Relaxed structures from a DFT study of Te on Si's site next to interstitial F in Si (Fd-3m)

They can include metastable forms and reference structures, such as a clean host or a free molecule. Learned potentials proposed many of the starting structures, and made any amorphous part.

A periodic cell (FSi255Te, charge +1), relaxed in HSE06:
257
Lattice="-10.8781 10.8781 10.8781 10.8781 -10.8781 10.8781 10.8781 10.8781 -10.8781" pbc="T T T"
Si 9.516 9.519 -9.517
Si 10.879 8.16 -8.162
Si 8.157 10.878 -8.159
Si 9.524 6.805 -6.798
Si 6.8 9.519 -6.799
Si 12.235 9.516 -6.802
Si 6.805 14.946 -6.799
Si 10.879 5.44 -5.442
Si 16.31 5.444 -5.44
Si 5.443 5.451 -5.439
Si 8.159 8.16 -5.442
Si 13.594 8.158 -5.444
Si 10.877 10.875 -5.444
Si 8.163 13.591 -5.44
Si 5.454 16.299 -5.433
Si 4.094 4.101 -4.064
Si 9.524 4.083 -4.078
Si 6.802 6.805 -4.078
Si 12.238 6.799 -4.083
Si 9.518 9.519 -4.083
Si 6.799 12.234 -4.083
Si 4.085 14.945 -4.073
Si 5.438 2.719 -2.712
Si 16.308 2.725 -2.719
Si 2.712 5.447 -2.713
Si 8.156 5.437 -2.722
Si 13.59 5.432 -2.728
Si 5.432 8.159 -2.725
Si 10.872 8.153 -2.727
Si 2.719 10.878 -2.719
Si 8.151 10.871 -2.728
Si 5.444 13.589 -2.719
Si 2.738 16.277 -2.681
Si 4.077 1.358 -1.355
Si 14.955 1.359 -1.358
Si 6.799 4.08 -1.357
Si 12.237 4.068 -1.367
Si 17.677 4.076 -1.361
Si 4.075 6.802 -1.361
Si 9.515 6.796 -1.362
Si 1.36 9.518 -1.362
Si 6.787 9.518 -1.367
Si 4.078 12.236 -1.358
Si 6.795 14.958 -1.361
Si 1.359 4.086 -1.349
Si 1.36 14.936 -1.339
Si 1.355 20.392 -1.34
Si -0.003 0.005 0.007
Si 5.439 -0.002 0.003
Si 16.303 0.001 0.013
Si 2.717 2.719 0.003
Si 8.157 2.711 -0.006
Si 13.595 2.716 0
Si -0.001 5.444 0.007
Si 5.43 5.438 -0.006
Si 10.871 5.421 -0.016
Si 16.316 5.431 0
Si 13.582 8.128 -0.041
Si 2.716 8.16 -0.001
Si 8.14 8.152 -0.016
Si 0.004 10.876 0.001
Si 5.435 10.876 0
Si 10.847 10.863 -0.041
Si 2.72 13.584 0.013
Si 8.15 13.597 0
Si 0.002 16.312 0.005
Si 12.244 6.77 1.336
Si 9.489 9.525 1.336
Si 4.08 -1.361 1.363
Si 9.52 -1.358 1.362
Si 14.948 -1.358 1.368
Si 1.358 1.361 1.363
Si 6.797 1.358 1.36
Si 12.236 1.356 1.358
Si 17.675 1.359 1.361
Si -1.357 4.08 1.363
Si 4.077 4.078 1.36
Si 9.511 4.067 1.354
Si 14.955 4.074 1.361
Si 1.361 6.8 1.362
Si 6.786 6.792 1.354
Si -1.351 9.514 1.357
Si 4.075 9.517 1.358
Si 1.361 12.229 1.368
Si 6.793 12.236 1.361
Si -1.355 14.956 1.364
Si 4.078 14.956 1.361
Si 1.36 17.675 1.361
Si 10.816 8.097 2.626
Si 5.439 -2.718 2.722
Si 10.877 -2.715 2.722
Si 16.316 -2.715 2.721
Si 2.714 -0.005 2.718
Si 8.157 -0.001 2.719
Si 13.592 0.001 2.724
Si 0.001 2.72 2.722
Si 5.425 2.706 2.718
Si 10.875 2.712 2.714
Si 16.317 2.716 2.721
Si -2.712 5.432 2.726
Si 2.718 5.438 2.719
Si 8.118 5.4 2.7
Si 13.592 5.425 2.724
Si 0.004 8.158 2.722
Si 5.431 8.156 2.714
Si -2.701 10.879 2.718
Si 2.72 10.873 2.724
Si 8.144 10.873 2.724
Si 0.004 13.597 2.721
Si 5.435 13.598 2.721
Si -2.708 16.329 2.715
Si 2.719 16.317 2.719
Si 4.076 -4.078 4.077
Si 9.518 -4.076 4.078
Si 14.959 -4.069 4.083
Si 6.8 -1.36 4.078
Si 12.235 -1.358 4.081
Si -1.359 1.357 4.077
Si 4.07 1.351 4.077
Si 9.516 1.358 4.078
Si 14.958 1.356 4.08
Si 1.359 4.081 4.078
Si 6.777 4.058 4.078
Si 12.233 4.059 4.083
Si 9.462 6.743 4.054
Si -1.357 6.799 4.078
Si 4.077 6.797 4.078
Si 14.981 6.77 4.072
Si -4.057 9.521 4.076
Si 1.361 9.516 4.081
Si 6.778 9.514 4.083
Si -1.35 12.24 4.083
Si 4.075 12.239 4.08
Si 9.489 12.262 4.072
Si -4.057 14.981 4.089
Si 1.36 14.959 4.079
Si 6.787 14.964 4.079
Si 11.897 9.178 4.419
Si 10.872 -5.432 5.445
Si 8.159 -2.717 5.437
Si 13.594 -2.715 5.44
Si 5.437 -0.002 5.434
Si 10.879 0.002 5.438
Si 16.317 -0.003 5.437
Si 2.717 2.718 5.434
Si 8.153 2.714 5.436
Si 13.603 2.712 5.441
Si 0.002 5.44 5.437
Si 5.433 5.434 5.436
Si 10.875 5.406 5.441
Si -2.713 8.153 5.444
Si 2.721 8.16 5.438
Si 8.125 8.156 5.441
F 10.918 8.2 5.398
Si 0.004 10.875 5.44
Si 5.431 10.884 5.441
Si -2.708 13.602 5.439
Si 2.716 13.598 5.437
Si 8.14 13.613 5.445
Si -5.399 10.863 5.469
Si 9.515 -6.796 6.801
Si 6.802 -4.081 6.792
Si 12.238 -4.076 6.798
Si 4.081 -1.364 6.789
Si 9.524 -1.361 6.792
Si 14.955 -1.358 6.797
Si 1.355 1.362 6.789
Si 6.797 1.355 6.793
Si 12.238 1.358 6.8
Si -1.362 4.083 6.792
Si 4.074 4.078 6.793
Si 9.515 4.062 6.802
Si -4.078 6.796 6.801
Si 1.358 6.805 6.792
Si 6.781 6.796 6.802
Si -6.776 9.525 6.827
Si -1.357 9.519 6.798
Si 4.077 9.519 6.801
Si 1.361 12.236 6.797
Si 6.786 12.244 6.805
Si -4.058 12.253 6.814
Si 4.075 14.958 6.795
Si 12.262 6.743 6.854
Si 9.462 9.543 6.854
Si 5.443 -2.72 8.146
Si 2.72 0.001 8.139
Si 8.17 0.004 8.146
Si -0.001 2.724 8.146
Si 5.447 2.728 8.148
Si 2.723 5.451 8.146
Si 10.871 -8.143 8.176
Si 8.156 -5.437 8.16
Si 10.879 -2.717 8.157
Si 10.88 2.714 8.163
Si -2.718 5.437 8.16
Si 8.163 5.444 8.153
Si -5.424 8.152 8.176
Si 0.002 8.16 8.157
Si 5.433 8.161 8.163
Si 10.875 8.156 8.191
Si -8.164 10.874 8.172
Si -2.712 10.871 8.165
Si 2.718 10.878 8.159
Si 8.118 10.897 8.198
Si 0 13.591 8.153
Si 9.511 -9.513 9.53
Si 4.094 -4.095 9.496
Si 9.524 -4.081 9.514
Si 1.362 -1.357 9.495
Si 6.821 -1.37 9.495
Si -1.376 1.375 9.496
Si 4.08 1.362 9.493
Si 9.523 1.355 9.519
Si 1.349 4.102 9.495
Si 6.803 4.085 9.513
Si -6.794 6.792 9.53
Si -1.362 6.805 9.514
Si 4.074 6.804 9.519
Si 9.515 6.796 9.535
Si -4.073 9.518 9.529
Si 1.359 9.519 9.517
Si 6.777 9.519 9.54
Si -1.357 12.234 9.517
Si 5.483 0.029 10.833
Si 2.748 2.764 10.833
Si 8.157 -8.153 10.886
Si 8.17 -2.72 10.874
Si 8.168 2.728 10.87
Si -5.434 5.438 10.886
Si 5.447 5.449 10.87
Si -0.001 5.451 10.873
Si -8.154 8.156 10.885
Si -2.715 8.159 10.885
Si 2.717 8.163 10.879
Si 8.153 8.161 10.883
Si 0.001 10.875 10.877
Si 4.212 -1.469 12.104
Si 1.25 1.493 12.104
Si 6.82 -4.095 12.222
Si 6.824 1.362 12.236
Si -1.376 4.101 12.222
Si 4.081 4.105 12.236
Si -4.079 6.802 12.241
Si 1.355 6.808 12.236
Si 6.797 6.804 12.242
Si 5.479 -2.75 13.613
Te 2.686 -0.033 13.629
Si -0.031 2.76 13.613
Si 5.483 2.764 13.568
Si -2.727 5.447 13.604
Si 2.72 5.458 13.596
Si 1.362 4.102 14.954
Si 4.212 1.493 15.065
Si 2.704 2.76 16.347
Si 2.812 -2.782 16.379
Si -0.063 0.094 16.379
Si 1.366 1.384 17.705

A periodic cell (FSi255Te, charge +1), relaxed in DD-r2SCAN (8.5% exact exchange):
257
Lattice="-10.8755 10.8755 10.8755 10.8755 -10.8755 10.8755 10.8755 10.8755 -10.8755" pbc="T T T"
Si 9.514 9.517 -9.514
Si 10.876 8.158 -8.159
Si 8.156 10.876 -8.156
Si 9.522 6.803 -6.796
Si 6.798 9.517 -6.797
Si 12.232 9.514 -6.799
Si 6.804 14.943 -6.797
Si 5.442 5.45 -5.437
Si 10.876 5.439 -5.44
Si 8.158 8.158 -5.44
Si 13.591 8.156 -5.442
Si 5.438 10.873 -5.439
Si 10.874 10.873 -5.442
Si 5.453 16.295 -5.431
Si 4.093 4.101 -4.062
Si 9.522 4.083 -4.076
Si 6.801 6.804 -4.076
Si 12.235 6.798 -4.082
Si 9.516 9.517 -4.082
Si 6.797 12.231 -4.082
Si 4.084 14.941 -4.072
Si 5.437 2.719 -2.711
Si 16.304 2.725 -2.718
Si 2.712 5.446 -2.712
Si 8.154 5.436 -2.721
Si 13.587 5.431 -2.727
Si 5.43 8.157 -2.724
Si 10.869 8.151 -2.726
Si 2.719 10.875 -2.718
Si 8.149 10.869 -2.727
Si 5.443 13.585 -2.718
Si 2.739 16.272 -2.678
Si 4.076 1.358 -1.355
Si 14.951 1.359 -1.358
Si 6.798 4.079 -1.356
Si 12.234 4.068 -1.366
Si 17.673 4.075 -1.36
Si 4.074 6.801 -1.36
Si 9.513 6.795 -1.362
Si 1.36 9.516 -1.361
Si 6.786 9.516 -1.366
Si 4.078 12.233 -1.358
Si 6.794 14.955 -1.36
Si 1.358 4.085 -1.348
Si 1.36 14.932 -1.337
Si 1.355 20.388 -1.339
Si -0.003 0.005 0.007
Si 5.437 -0.002 0.003
Si 16.299 0.002 0.014
Si 2.716 2.719 0.003
Si 8.155 2.71 -0.006
Si 13.592 2.716 0
Si 0 5.443 0.007
Si 5.428 5.437 -0.006
Si 10.869 5.42 -0.015
Si 16.313 5.43 0
Si 13.579 8.126 -0.041
Si 2.716 8.158 0
Si 8.138 8.15 -0.015
Si 0.004 10.874 0.001
Si 5.434 10.874 0
Si 10.844 10.861 -0.041
Si 2.72 13.581 0.014
Si 8.148 13.594 0
Si 0.002 16.308 0.006
Si 12.241 6.769 1.335
Si 9.487 9.523 1.335
Si 4.079 -1.361 1.363
Si 9.518 -1.357 1.362
Si 14.944 -1.357 1.369
Si 1.358 1.361 1.363
Si 6.795 1.357 1.36
Si 12.233 1.356 1.358
Si 17.671 1.359 1.362
Si -1.356 4.079 1.363
Si 4.076 4.077 1.36
Si 9.509 4.066 1.353
Si 14.952 4.074 1.361
Si 1.361 6.799 1.362
Si 6.784 6.791 1.353
Si -1.35 9.512 1.357
Si 4.074 9.515 1.358
Si 1.361 12.226 1.369
Si 6.792 12.234 1.361
Si -1.354 14.953 1.365
Si 4.078 14.952 1.362
Si 1.36 17.671 1.361
Si 10.812 8.094 2.625
Si 5.438 -2.717 2.722
Si 10.874 -2.714 2.722
Si 16.312 -2.714 2.721
Si 2.714 -0.005 2.718
Si 8.156 0 2.718
Si 13.589 0.001 2.724
Si 0.001 2.719 2.722
Si 5.423 2.705 2.717
Si 10.873 2.712 2.714
Si 16.313 2.716 2.721
Si -2.711 5.431 2.726
Si 2.718 5.437 2.718
Si 8.115 5.397 2.699
Si 13.589 5.425 2.724
Si 0.004 8.156 2.722
Si 5.43 8.154 2.714
Si -2.7 10.877 2.718
Si 2.72 10.871 2.724
Si 8.143 10.871 2.724
Si 0.004 13.593 2.721
Si 5.434 13.594 2.721
Si -2.707 16.325 2.715
Si 2.719 16.313 2.719
Si 4.076 -4.076 4.076
Si 9.516 -4.075 4.078
Si 14.955 -4.068 4.082
Si 6.798 -1.36 4.077
Si 12.232 -1.357 4.08
Si -1.358 1.357 4.076
Si 4.069 1.35 4.076
Si 9.514 1.358 4.077
Si 14.955 1.356 4.08
Si 1.359 4.08 4.077
Si 6.775 4.056 4.077
Si 12.23 4.058 4.082
Si 9.458 6.739 4.052
Si -1.356 6.798 4.078
Si 4.076 6.795 4.077
Si 14.978 6.769 4.072
Si -4.056 9.519 4.075
Si 1.361 9.514 4.08
Si 6.777 9.512 4.082
Si -1.35 12.237 4.082
Si 4.074 12.236 4.08
Si 9.487 12.259 4.072
Si -4.055 14.978 4.088
Si 1.36 14.955 4.079
Si 6.786 14.961 4.079
Si 11.895 9.176 4.418
Si 5.43 -5.432 5.438
Si 10.869 -5.431 5.443
Si 8.158 -2.717 5.436
Si 13.591 -2.714 5.439
Si 5.436 -0.002 5.433
Si 10.876 0.003 5.437
Si -2.714 2.712 5.438
Si 2.717 2.718 5.433
Si 8.151 2.713 5.436
Si 13.599 2.712 5.44
Si 0.002 5.439 5.436
Si 5.432 5.433 5.436
Si 10.872 5.405 5.441
Si -2.712 8.151 5.444
Si 2.721 8.158 5.437
Si 8.123 8.154 5.441
F 10.919 8.201 5.394
Si 0.004 10.873 5.439
Si 5.43 10.881 5.44
Si -2.707 13.599 5.439
Si 2.716 13.595 5.436
Si 8.138 13.61 5.444
Si -5.397 10.861 5.469
Si 9.513 -6.795 6.8
Si 6.801 -4.08 6.791
Si 12.235 -4.075 6.797
Si 4.08 -1.363 6.787
Si 9.522 -1.36 6.791
Si 14.951 -1.357 6.795
Si 1.355 1.362 6.787
Si 6.795 1.355 6.792
Si 12.236 1.358 6.799
Si -1.362 4.083 6.791
Si 4.073 4.077 6.792
Si 9.513 4.061 6.8
Si -4.076 6.795 6.8
Si 1.358 6.803 6.791
Si 6.78 6.794 6.8
Si -6.773 9.523 6.826
Si -1.356 9.517 6.797
Si 4.076 9.517 6.799
Si 1.361 12.233 6.795
Si 6.784 12.241 6.804
Si -4.057 12.25 6.813
Si 4.074 14.955 6.794
Si 12.261 6.739 6.855
Si 9.458 9.543 6.855
Si 5.442 -2.719 8.145
Si 2.72 0.001 8.138
Si 8.168 0.004 8.145
Si -0.001 2.724 8.145
Si 5.445 2.727 8.147
Si 2.722 5.45 8.145
Si 10.869 -8.141 8.175
Si 8.154 -5.435 8.159
Si 10.876 -2.717 8.155
Si 10.877 2.713 8.162
Si -2.717 5.436 8.158
Si 8.161 5.443 8.152
Si -5.423 8.15 8.175
Si 0.002 8.158 8.155
Si 5.432 8.159 8.162
Si 10.872 8.154 8.19
Si -8.162 10.871 8.17
Si -2.711 10.869 8.163
Si 2.718 10.876 8.157
Si 8.115 10.896 8.198
Si 0 13.588 8.152
Si 9.509 -9.51 9.529
Si 4.093 -4.094 9.494
Si 9.522 -4.08 9.512
Si 1.362 -1.356 9.494
Si 6.82 -1.369 9.493
Si -1.376 1.375 9.494
Si 4.08 1.361 9.491
Si 9.521 1.355 9.517
Si 1.349 4.102 9.493
Si 6.802 4.084 9.511
Si -6.791 6.791 9.529
Si -1.362 6.804 9.512
Si 4.073 6.803 9.517
Si 9.513 6.794 9.533
Si -4.072 9.516 9.527
Si 1.359 9.517 9.515
Si 6.775 9.517 9.538
Si -1.356 12.231 9.516
Si 5.482 0.028 10.831
Si 2.746 2.764 10.831
Si 8.155 -8.151 10.885
Si 8.168 -2.719 10.871
Si 8.166 2.727 10.868
Si -5.432 5.437 10.885
Si -0.001 5.45 10.871
Si 5.445 5.448 10.868
Si -8.152 8.154 10.883
Si -2.714 8.157 10.882
Si 2.717 8.162 10.877
Si 8.151 8.159 10.881
Si 0.001 10.873 10.875
Si 4.213 -1.47 12.1
Si 1.248 1.495 12.1
Si 6.819 -4.094 12.22
Si 6.821 1.361 12.233
Si -1.376 4.101 12.22
Si 4.08 4.103 12.233
Si -4.078 6.801 12.239
Si 1.355 6.807 12.233
Si 6.795 6.803 12.24
Si 5.478 -2.75 13.609
Te 2.685 -0.033 13.627
Si -0.031 2.76 13.609
Si 5.482 2.764 13.567
Si -2.726 5.446 13.601
Si 2.72 5.457 13.593
Si 1.362 4.101 14.951
Si 4.213 1.495 15.065
Si 2.704 2.76 16.344
Si 2.813 -2.781 16.376
Si -0.063 0.094 16.376
Si 1.366 1.384 17.701

A periodic cell (FSi255Te, charge +1), relaxed in r2SCAN:
257
Lattice="-10.8885 10.8885 10.8885 10.8885 -10.8885 10.8885 10.8885 10.8885 -10.8885" pbc="T T T"
Si 9.525 9.529 -9.525
Si 10.889 8.167 -8.169
Si 8.165 10.889 -8.166
Si 9.533 6.811 -6.804
Si 6.806 9.529 -6.805
Si 12.247 9.525 -6.808
Si 6.812 14.961 -6.805
Si 10.889 5.446 -5.446
Si 5.448 5.457 -5.443
Si 8.167 8.168 -5.446
Si 13.607 8.166 -5.448
Si 5.444 10.886 -5.446
Si 10.887 10.886 -5.448
Si 5.459 16.315 -5.438
Si 4.098 4.106 -4.066
Si 9.534 4.087 -4.081
Si 6.809 6.812 -4.081
Si 12.25 6.806 -4.087
Si 9.528 9.528 -4.087
Si 6.805 12.246 -4.087
Si 4.089 14.959 -4.077
Si 5.444 2.722 -2.714
Si 16.323 2.728 -2.721
Si 8.164 5.443 -2.724
Si 13.603 5.437 -2.73
Si 2.715 5.453 -2.715
Si 5.437 8.167 -2.727
Si 10.882 8.161 -2.729
Si 2.722 10.888 -2.722
Si 8.159 10.882 -2.73
Si 5.45 13.602 -2.721
Si 2.742 16.291 -2.68
Si 4.081 1.36 -1.356
Si 14.969 1.361 -1.359
Si 6.806 4.084 -1.358
Si 12.248 4.072 -1.368
Si 17.694 4.08 -1.362
Si 4.079 6.809 -1.362
Si 9.524 6.803 -1.363
Si 1.362 9.527 -1.362
Si 6.794 9.527 -1.368
Si 4.082 12.248 -1.359
Si 6.802 14.973 -1.362
Si 1.36 4.09 -1.35
Si 1.362 14.949 -1.339
Si 1.357 20.412 -1.341
Si -0.003 0.006 0.007
Si 5.444 -0.002 0.003
Si 16.318 0.002 0.014
Si 2.72 2.722 0.003
Si 8.165 2.713 -0.006
Si 13.608 2.719 0
Si 0 5.45 0.007
Si 5.435 5.444 -0.006
Si 10.882 5.426 -0.015
Si 16.332 5.436 0
Si 13.596 8.135 -0.041
Si 2.719 8.168 0
Si 8.148 8.16 -0.015
Si 0.004 10.887 0.001
Si 5.441 10.887 0
Si 10.857 10.874 -0.041
Si 2.723 13.597 0.014
Si 8.158 13.611 0
Si 0.002 16.328 0.006
Si 12.256 6.777 1.337
Si 9.499 9.534 1.337
Si 4.084 -1.362 1.365
Si 9.529 -1.359 1.363
Si 14.962 -1.359 1.37
Si 1.359 1.362 1.365
Si 6.803 1.359 1.361
Si 12.248 1.358 1.36
Si 17.692 1.361 1.363
Si -1.358 4.084 1.365
Si 4.081 4.082 1.361
Si 9.521 4.07 1.355
Si 14.97 4.079 1.363
Si 1.363 6.807 1.363
Si 6.792 6.799 1.355
Si -1.352 9.524 1.359
Si 4.079 9.526 1.36
Si 1.363 12.24 1.37
Si 6.8 12.248 1.363
Si -1.356 14.97 1.366
Si 4.082 14.97 1.363
Si 1.362 17.692 1.363
Si 10.825 8.103 2.628
Si 5.444 -2.72 2.725
Si 10.887 -2.718 2.725
Si 16.331 -2.717 2.724
Si 2.717 -0.005 2.721
Si 8.165 0 2.722
Si 13.605 0.001 2.727
Si 0.001 2.722 2.725
Si 5.43 2.708 2.721
Si 10.886 2.715 2.717
Si 16.332 2.719 2.724
Si -2.714 5.437 2.729
Si 2.721 5.444 2.722
Si 8.124 5.403 2.702
Si 13.606 5.432 2.727
Si 0.004 8.166 2.725
Si 5.436 8.164 2.717
Si -2.704 10.89 2.721
Si 2.723 10.884 2.727
Si 8.153 10.884 2.727
Si 0.004 13.61 2.724
Si 5.441 13.611 2.724
Si -2.711 16.345 2.719
Si 2.722 16.332 2.723
Si 4.08 -4.081 4.081
Si 9.528 -4.08 4.083
Si 14.973 -4.073 4.087
Si 6.806 -1.361 4.082
Si 12.247 -1.359 4.085
Si -1.36 1.359 4.081
Si 4.074 1.352 4.081
Si 9.525 1.359 4.082
Si 14.973 1.358 4.085
Si 1.36 4.085 4.082
Si 6.783 4.061 4.082
Si 12.245 4.063 4.087
Si 9.468 6.747 4.056
Si -1.358 6.806 4.083
Si 4.081 6.803 4.082
Si 14.996 6.777 4.077
Si -4.061 9.531 4.08
Si 1.363 9.525 4.085
Si 6.785 9.524 4.087
Si -1.352 12.252 4.087
Si 4.079 12.251 4.085
Si 9.499 12.274 4.077
Si -4.06 14.996 4.094
Si 1.362 14.973 4.084
Si 6.794 14.979 4.084
Si 11.911 9.19 4.421
Si 5.437 -5.439 5.444
Si 8.167 -2.72 5.443
Si 13.607 -2.718 5.445
Si 5.443 -0.002 5.439
Si 10.889 0.003 5.443
Si -2.717 2.715 5.444
Si 2.72 2.721 5.439
Si 8.161 2.717 5.442
Si 13.616 2.715 5.447
Si 0.002 5.446 5.443
Si 5.438 5.439 5.442
Si 10.885 5.411 5.447
Si 2.724 8.167 5.443
Si 8.132 8.164 5.447
F 10.932 8.21 5.401
Si 0.004 10.886 5.445
Si 5.436 10.894 5.447
Si -2.71 13.615 5.445
Si 2.719 13.611 5.443
Si 10.882 -5.437 5.45
Si -2.716 8.161 5.45
Si -5.403 10.874 5.476
Si 8.148 13.626 5.451
Si 9.524 -6.803 6.808
Si 6.809 -4.085 6.799
Si 12.25 -4.08 6.805
Si 4.085 -1.365 6.796
Si 9.533 -1.362 6.799
Si 14.969 -1.359 6.803
Si 1.357 1.363 6.796
Si 6.803 1.356 6.8
Si 12.25 1.359 6.807
Si -1.363 4.087 6.799
Si 4.078 4.082 6.8
Si 9.524 4.066 6.808
Si -4.081 6.803 6.808
Si 1.359 6.811 6.799
Si 6.788 6.802 6.808
Si -6.781 9.534 6.834
Si -1.358 9.528 6.805
Si 4.081 9.529 6.807
Si 1.363 12.247 6.803
Si -4.061 12.265 6.822
Si 6.792 12.256 6.812
Si 4.079 14.972 6.802
Si 12.276 6.747 6.864
Si 9.468 9.555 6.864
Si 2.723 0.001 8.148
Si 10.881 -8.151 8.185
Si 8.164 -5.442 8.168
Si 5.448 -2.723 8.154
Si 10.889 -2.72 8.165
Si 8.178 0.004 8.154
Si -0.001 2.727 8.154
Si 5.452 2.73 8.156
Si 10.89 2.717 8.172
Si -2.72 5.443 8.168
Si 8.171 5.45 8.161
Si 2.725 5.456 8.154
Si -5.429 8.16 8.185
Si 0.002 8.168 8.165
Si 5.438 8.169 8.172
Si 10.885 8.164 8.2
Si -8.171 10.884 8.179
Si -2.714 10.882 8.173
Si 2.721 10.889 8.167
Si 8.124 10.909 8.208
Si 0 13.604 8.161
Si 9.521 -9.521 9.54
Si 4.098 -4.1 9.505
Si 9.534 -4.085 9.523
Si 1.364 -1.358 9.505
Si 6.829 -1.371 9.504
Si -1.378 1.377 9.505
Si 4.084 1.363 9.503
Si 9.533 1.356 9.529
Si 1.35 4.107 9.504
Si 6.81 4.089 9.522
Si -6.799 6.799 9.54
Si -1.363 6.812 9.523
Si 4.078 6.811 9.529
Si 9.524 6.802 9.545
Si -4.077 9.527 9.539
Si 1.36 9.529 9.526
Si 6.783 9.528 9.55
Si -1.358 12.246 9.527
Si 5.489 0.028 10.844
Si 2.749 2.767 10.844
Si 8.165 -8.16 10.898
Si 8.178 -2.723 10.884
Si 8.176 2.73 10.881
Si -5.439 5.444 10.898
Si -0.001 5.457 10.884
Si 5.452 5.454 10.881
Si -8.161 8.164 10.896
Si -2.717 8.167 10.896
Si 2.72 8.171 10.89
Si 8.161 8.169 10.894
Si 0.001 10.886 10.888
Si 4.219 -1.474 12.113
Si 1.248 1.498 12.113
Si 6.827 -4.1 12.234
Si 6.83 1.363 12.248
Si -1.378 4.106 12.234
Si 4.084 4.108 12.248
Si 1.357 6.815 12.248
Si -4.083 6.809 12.253
Si 6.803 6.811 12.255
Si 5.485 -2.753 13.625
Te 2.688 -0.034 13.645
Si -0.032 2.764 13.625
Si 5.489 2.767 13.583
Si -2.729 5.453 13.618
Si 2.723 5.463 13.609
Si 1.364 4.106 14.969
Si 4.219 1.498 15.085
Si 2.816 -2.785 16.396
Si -0.063 0.095 16.396
Si 2.707 2.764 16.364
Si 1.367 1.386 17.722
